Relaxed surfaces of La3ThO6I (Cmcm)

Miller indices refer to the conventional cell with roughly a = 28.7 Å, b = 17.2 Å, c = 5.8 Å. A slab's termination, or an adsorbate's site, needn't be the most stable one. Unless it was free, the lattice is the bulk crystal's, which may come from another functional.

A (021) slab (18 I, 54 La, 108 O and 18 Th atoms), relaxed in r2SCAN with the first 138 atoms held:
198
Lattice="17.3991 0 0 -5.0968 16.6359 0 0 0 34.4006" pbc="T T F"
O 5.921 0.522 12.418
O 3.456 2.345 12.418
O 1.23 3.991 12.418
O -1.235 5.814 12.418
O 13.932 7.465 12.418
O 3.057 15.508 12.418
I 10.196 13.788 12.603
La 11.869 6.533 12.826
La 2.77 13.262 12.826
La 16.27 3.335 12.857
La -1.578 16.533 12.857
O 16.239 0.812 13.238
O 11.608 4.314 13.239
O 0.725 12.362 13.239
O -3.98 15.765 13.238
O 13.854 2.509 13.266
O -1.659 13.982 13.266
La 4.771 6.451 13.42
La 9.477 3.088 13.483
La 0.177 9.966 13.483
La 14.115 0.276 13.815
La -3.871 13.577 13.815
O 9.537 0.75 13.959
O 4.883 4.223 14.016
O 2.607 5.906 14.016
O -2.076 9.338 13.959
O 7.233 2.477 14.076
O 0.25 7.641 14.076
Th 2.51 3.395 14.338
Th 7.14 0.089 14.402
Th -2.006 6.853 14.402
I 11.7 10.228 14.748
I 6.352 14.183 14.748
O 2.504 1.058 14.809
O 0.278 2.704 14.809
O 15.212 4.527 14.809
O 12.98 6.178 14.809
O 2.105 14.22 14.809
O -0.128 15.871 14.809
I 8.733 6.215 14.87
I 3.384 10.17 14.87
Th 13.041 3.673 15.216
Th -0.309 13.545 15.216
Th 0.272 0.367 15.28
O 12.949 1.285 15.542
O -2.565 12.757 15.542
O 12.477 14.492 15.602
O 10.201 16.175 15.602
O 10.645 3.012 15.659
O -0.239 11.06 15.659
La 6.066 3.486 15.802
La 1.556 6.821 15.802
La 10.704 0.674 16.135
La -2.491 10.432 16.135
La 10.314 13.946 16.198
O 6.327 1.252 16.352
O 3.942 2.95 16.38
O 1.666 4.633 16.38
O -0.656 6.416 16.352
O 14.36 8.036 16.379
O 3.477 16.084 16.379
La 3.911 0.427 16.761
La -0.737 3.864 16.761
La 12.314 7.136 16.791
La 3.215 13.865 16.791
I 4.888 6.61 17.015
O 16.725 1.417 17.2
O 14.26 3.24 17.2
O 12.028 4.89 17.2
O 1.153 12.933 17.2
O -1.08 14.583 17.2
O -3.545 16.407 17.2
I 8.292 11.213 17.385
La 14.366 0.76 17.639
La 9.965 3.959 17.609
La 0.866 10.687 17.609
La -3.482 13.959 17.639
O 9.704 1.739 18.022
O -1.179 9.788 18.022
O 13.836 11.407 18.049
O 11.515 13.19 18.02
O 9.239 14.873 18.02
O 6.854 16.571 18.049
La 2.867 3.877 18.203
La 7.573 0.513 18.266
La -1.727 7.391 18.266
La 11.624 11.002 18.598
La 7.115 14.337 18.598
O 13.419 6.763 18.742
O 2.536 14.811 18.742
O 2.979 1.648 18.799
O 0.703 3.331 18.799
O 15.745 5.066 18.859
O 0.232 16.539 18.859
Th 0.606 0.82 19.12
Th 13.489 4.279 19.184
Th 0.14 14.151 19.184
I 9.796 7.653 19.531
I 4.448 11.608 19.531
O 15.773 0.129 19.592
O 13.308 1.952 19.592
O 11.076 3.603 19.592
O 0.2 11.645 19.592
O -2.032 13.296 19.592
O -4.497 15.119 19.592
I 6.828 3.64 19.652
I 1.48 7.595 19.652
Th 11.137 1.098 19.999
Th -2.213 10.97 19.999
Th 10.67 14.428 20.063
O 12.93 10.182 20.324
O 5.948 15.346 20.324
O 8.741 0.437 20.441
O -2.143 8.485 20.441
O 10.573 11.917 20.385
O 8.297 13.6 20.385
La 4.162 0.911 20.585
La -0.348 4.246 20.585
La 13.004 7.857 20.918
La 3.703 14.735 20.918
La 8.409 11.372 20.981
O 14.839 3.841 21.134
O -0.674 15.314 21.134
O 2.038 0.375 21.163
O -0.238 2.058 21.163
O 12.456 5.461 21.161
O 1.573 13.509 21.161
La 14.758 1.29 21.544
La -3.09 14.489 21.544
La 10.41 4.561 21.574
La 1.311 11.29 21.574
I 2.984 4.035 21.798
O 12.356 0.665 21.983
O 10.124 2.316 21.983
O -0.752 10.358 21.983
O -2.984 12.009 21.983
O 11.95 13.832 21.983
O 9.724 15.478 21.983
I 1.292 1.672 7.269
O 15.588 5.547 8.637
O 0.729 16.348 8.567
La 3.779 0.07 8.976
La -0.963 3.654 8.969
O 0.999 4.656 9.888
O 4.34 2.191 9.962
O 8.762 0.132 10.101
O -2.458 8.436 10.119
I 13.394 0.044 10.379
I -3.866 12.881 10.359
Th 1.718 15.834 10.441
Th 2.061 2.765 10.543
Th 14.727 6.28 10.516
O 14.897 3.849 10.745
O 2.079 0.467 10.786
O -0.119 2.099 10.776
O -0.638 15.371 10.775
O 12.528 5.577 10.905
O 1.687 13.574 10.88
La 12.645 3.267 11.364
La -0.585 13.021 11.373
La 12.211 16.504 11.404
O 3.742 6.345 11.64
La 10.148 0.009 11.717
O 10.476 2.249 11.659
La 14.414 9.707 11.723
O -0.94 10.704 11.67
La 5.553 2.703 11.874
La 1.311 6.13 11.877
La 11.869 11.693 22.524
La 7.627 15.12 22.526
La 8.129 1.178 22.684
O 14.121 7.118 22.731
La -1.233 8.116 22.677
O 2.704 15.574 22.741
O 9.439 11.48 22.761
La 0.969 1.32 22.996
La 13.765 4.802 23.028
La 0.536 14.556 23.037
O 11.493 4.249 23.52
O 0.652 12.246 23.496
O 16.198 0.72 23.614
O 13.818 2.452 23.626
O -4.101 15.724 23.625
O -1.716 13.974 23.656
Th -1.546 11.543 23.884
Th 11.118 15.058 23.857
I 4.885 1.144 24.022
Th 11.463 1.988 23.96
I -0.352 4.941 24.042
O 9.515 1.056 24.301
O -1.76 9.387 24.282
O 8.839 15.633 24.438
O 12.18 13.168 24.513
La 14.498 1.118 25.425
La -3.256 14.169 25.431
O 12.452 1.475 25.834
O -2.41 12.275 25.763
I 11.888 16.152 27.131
